Relaxed crystal structures

BaCl2·H2O (Pnma), relaxed in r2SCAN:
{"group": "Pnma", "cell": {"a": 11.003, "b": 4.515, "c": 9.124}, "sites": [["Ba", "4c", 0.1916, 0.25, 0.1012], ["O", "4c", 0.1535, 0.25, 0.5908], ["H", "4c", 0.0825, 0.25, 0.6549], ["H", "4c", 0.1183, 0.25, 0.4936], ["Cl", "4c", 0.3783, 0.25, 0.8295], ["Cl", "4c", 0.3967, 0.25, 0.377]]}

BaBe3O4H2 (Ama2), relaxed in r2SCAN:
{"group": "Ama2", "cell": {"a": 9.252, "b": 8.16, "c": 4.687}, "sites": [["Ba", "4b", 0.25, 0.1673, 0], ["Be", "4a", 0, 0, 0.4969], ["Be", "8c", 0.0703, 0.3333, 0.4976], ["O", "4a", 0, 0, 0.8305], ["O", "4b", 0.25, 0.3347, 0.5018], ["O", "8c", 0.0008, 0.1667, 0.3307], ["H", "4b", 0.25, 0.0082, 0.5309], ["H", "4b", 0.25, 0.4637, 0.8924]]}

BaBe3O4H (Pmn21), relaxed in r2SCAN:
{"group": "Pmn2_1", "cell": {"a": 9.237, "b": 8.079, "c": 4.685}, "sites": [["Ba", "2a", 0, 0.92, 0], ["Ba", "2a", 0, 0.4115, 0.5011], ["Be", "4b", 0.2487, 0.7497, 0.5007], ["Be", "4b", 0.1804, 0.0835, 0.4998], ["Be", "4b", 0.1784, 0.5825, 0.0006], ["O", "2a", 0, 0.0817, 0.4991], ["O", "2a", 0, 0.581, -0.0002], ["O", "4b", 0.2506, 0.7504, 0.8334], ["O", "4b", 0.2514, 0.9166, 0.3335], ["O", "4b", 0.2496, 0.5834, 0.3341], ["H", "2a", 0, 0.7276, 0.4993], ["H", "2a", 0, 0.8196, 0.4989]]}

BaBeSiO4 (P63), relaxed in r2SCAN:
{"group": "P6_3", "cell": {"a": 4.966, "c": 8.51}, "sites": [["Ba", "2a", 0, 0, 0.25], ["Be", "2b", "1/3", "2/3", 0.0679], ["Si", "2b", "1/3", "2/3", 0.4553], ["O", "2b", "1/3", "2/3", 0.2634], ["O", "6c", 0.6222, 0.0014, 0.0129]]}

Ba2Be3B2O8 (R32), relaxed in r2SCAN:
{"group": "R32", "cell": {"a": 4.665, "c": 25.587}, "sites": [["Ba", "6c", 0, 0, 0.4252], ["Be", "3a", 0, 0, 0], ["Be", "6c", 0, 0, 0.3091], ["B", "6c", 0, 0, 0.1854], ["O", "6c", 0, 0, 0.2444], ["O", "9d", 0.3329, 0, 0], ["O", "9e", 0.4123, 0, 0.5]]}

BaI2·H2O (Pnma), relaxed in r2SCAN:
{"group": "Pnma", "cell": {"a": 12.614, "b": 4.796, "c": 10.059}, "sites": [["Ba", "4c", 0.1925, 0.25, 0.1228], ["O", "4c", 0.1819, 0.25, 0.6209], ["H", "4c", 0.1335, 0.25, 0.6961], ["H", "4c", 0.1352, 0.25, 0.5441], ["I", "4c", 0.391, 0.25, 0.8634], ["I", "4c", 0.3983, 0.25, 0.3817]]}
